Relaxed surfaces of HgTi2O5 (P-1)

Miller indices refer to the conventional cell with roughly a = 9.9 Å, b = 3.8 Å, c = 8.6 Å, alpha = 96.9°, beta = 124.3°, gamma = 90.0°. A slab's termination, or an adsorbate's site, needn't be the most stable one. Unless it was free, the lattice is the bulk crystal's, which may come from another functional.

A (001) slab (4 Hg, 20 O and 8 Ti atoms), relaxed in r2SCAN:
32
Lattice="3.7955 0 0 -0.0226 9.9977 0 0 0 28.9744" pbc="T T F"
O 0.054 0.038 8.431
Hg 2.771 8.361 8.565
O 1.619 6.797 8.918
Ti 0.007 0.837 10.048
O 3.713 2.649 10.079
O 1.884 0.619 10.452
Ti 1.721 6.233 10.642
O 3.631 5.789 10.713
Ti 3.623 3.931 11.336
O 1.74 4.382 11.337
O 3.748 9.682 11.637
O 1.801 7.612 11.8
Ti 1.845 9.43 12.006
O 3.663 3.281 13.047
O 1.859 0.065 13.674
Hg 1.197 4.191 14.272
Hg 3.273 1.044 14.702
O 2.61 5.17 15.3
O 0.807 1.954 15.927
Ti 2.602 5.802 16.969
O 2.647 7.621 17.174
O 0.699 5.551 17.338
O 2.73 0.853 17.638
Ti 0.847 1.304 17.639
Ti 2.726 9 18.333
O 0.816 9.443 18.261
O 2.585 4.616 18.522
O 0.757 2.586 18.896
Ti 0.667 4.398 18.926
O 2.828 8.436 20.056
Hg 1.676 6.872 20.409
O 0.62 5.197 20.544

A (1-11) slab (8 Hg, 40 O and 16 Ti atoms), relaxed in r2SCAN:
64
Lattice="9.0555 0 0 -4.4474 9.7341 0 0 0 26.1386" pbc="T T F"
O 6.866 4.631 7.39
O 4.163 9.454 7.571
O 0.961 2.227 7.72
O 0.096 6.249 7.919
O -2.676 7.391 7.967
Hg 2.738 2.807 8.303
Ti -1.564 6.051 8.483
Ti 6.316 3.475 8.623
Ti 4.837 8.134 8.556
Ti -0.119 1.22 8.707
Hg 1.841 6.61 8.729
O 7.279 1.929 8.782
O 4.541 3.333 8.838
O 3.71 6.918 9.325
O -3.911 9.404 9.837
O 6.88 4.703 9.862
O -1.169 6.885 10.339
O 0.601 2.014 10.49
O 2.105 4.406 10.616
O 1.247 8.217 10.921
O -1.509 9.629 11.19
Hg 3.911 4.981 11.314
Ti 1.252 0.472 11.49
Ti -1.727 5.527 11.587
Ti -0.437 8.2 11.554
Ti 1.026 3.438 11.724
Hg 2.969 8.668 11.848
O -0.587 4.162 12.037
O 5.638 5.467 12.202
O 4.829 9.129 12.542
O 1.55 1.863 12.767
O -1.081 6.859 12.801
O 0.089 8.92 13.338
O 1.904 4.182 13.372
O 3.234 6.65 13.597
O 6.872 0.578 13.937
O 4.042 1.882 14.101
Hg 5.094 7.111 14.291
Ti 2.429 2.607 14.414
Ti 5.182 0.518 14.552
Ti 2.203 5.573 14.648
Ti -0.556 7.579 14.585
Hg -0.456 1.063 14.824
O 0.516 6.15 14.949
O -2.24 7.562 15.217
O 1.35 1.639 15.523
O 2.854 4.031 15.648
O 0.177 8.894 15.8
O 5.631 1.342 16.276
O 2.918 6.375 16.301
O 4.353 8.861 16.813
O -1.086 2.712 17.301
O 5.232 4.116 17.357
Ti 3.574 4.825 17.432
Hg -2.834 9.168 17.41
Ti 6.195 2.57 17.516
Ti 3.226 7.645 17.583
Ti 0.572 9.728 17.655
Hg 0.717 3.238 17.835
O 1.684 8.388 18.171
O -1.088 9.53 18.22
O 2.494 3.818 18.418
O 3.9 6.325 18.567
O 5.644 1.414 18.748

A (01-1) slab (6 Hg, 30 O and 12 Ti atoms), relaxed in r2SCAN:
48
Lattice="8.9751 0 0 -3.4875 8.357 0 0 0 25.456" pbc="T T F"
O 5.561 2.297 7.184
O 5.495 5.354 7.685
Hg 6.339 0.725 8.077
Ti 4.863 3.683 8.077
O -2.221 8.118 8.195
O 3.098 3.569 8.44
Ti 5.47 6.935 8.59
O 3.754 7.489 8.824
O 0.451 7.677 9.239
Ti -1.201 8.145 9.795
O 5.121 3.361 9.861
Hg 1.411 6.136 10.06
O 2.257 1.539 10.238
O -2.734 6.826 10.249
Ti 3.136 3.147 10.264
O 2.246 4.561 10.947
O 6.86 1.478 10.953
Ti 5.997 2.904 11.584
O 6.931 4.477 11.653
O -0.875 7.426 11.675
Hg 4.106 8.251 11.911
O 4.106 2.779 11.992
Ti -2.319 6.191 12.091
O 4.978 6.61 12.705
O 1.709 7.068 12.751
Ti 0.03 7.487 13.365
O 6.068 2.542 13.463
Hg 2.581 5.427 13.545
O 3.243 0.844 13.803
O -1.414 6.252 13.781
Ti 4.176 2.417 13.872
O 7.928 0.76 14.509
O 3.313 3.843 14.503
Ti 7.038 2.174 15.192
O -1.058 3.782 15.218
O 0.445 6.852 15.207
Hg 5.275 7.542 15.396
O 5.053 1.96 15.595
Ti -1.088 5.533 15.661
O 6.235 6.001 16.217
O 2.932 6.189 16.632
Ti 1.216 6.743 16.866
O 7.076 1.752 17.016
O -0.068 5.56 17.261
Ti 5.311 1.638 17.379
Hg 3.835 4.596 17.379
O 1.191 8.324 17.771
O 4.613 3.024 18.272

A (11-1) slab (6 Hg, 30 O and 12 Ti atoms), relaxed in r2SCAN:
48
Lattice="8.5983 0 0 -2.4274 8.7241 0 0 0 24.1168" pbc="T T F"
O 4.603 1.275 7.232
O 5.256 6.916 7.457
O 2.041 2.886 7.584
O -0.229 7.111 7.884
Ti 3.788 2.679 7.98
Hg 2.443 8.233 8.082
O 4.737 4.237 8.22
Ti -1.924 7.723 8.219
O 0.362 0.793 8.432
Hg 0.119 5.354 8.761
Ti 4.583 5.889 8.909
O 2.856 6.451 8.908
Ti 1.264 2.202 9.155
O 3.21 2.096 9.608
O 0.283 3.615 9.702
O 6.183 6.843 9.741
O 4.602 5.391 10.889
O 1.745 8.586 10.91
O 1.361 1.376 11.015
Ti 3.27 1.303 11.427
O -0.761 5.927 11.725
Ti 6.083 6.418 11.665
Hg 1.902 6.771 11.705
O 4.292 2.716 11.994
O 5.786 8.126 12.123
Hg -0.421 4.07 12.412
O 2.242 4.914 12.391
Ti 3.996 4.424 12.452
Ti 0.638 0.814 12.69
O 2.547 0.742 13.102
O -0.264 2.255 13.207
O 5.477 5.451 13.228
O 3.896 3.999 14.376
O 1.198 7.227 14.415
O 0.697 0.021 14.509
Ti 0.216 8.639 14.962
O 7.223 4.391 15.209
Ti 5.495 4.952 15.208
Hg 1.361 5.488 15.355
O 3.545 1.325 15.685
Ti 3.404 3.119 15.898
O 5.341 6.605 15.896
Hg 7.636 2.609 16.035
Ti 6.291 8.163 16.136
O 1.709 3.73 16.233
O -0.56 7.956 16.533
O 4.823 3.925 16.659
O 7.903 0.843 16.885
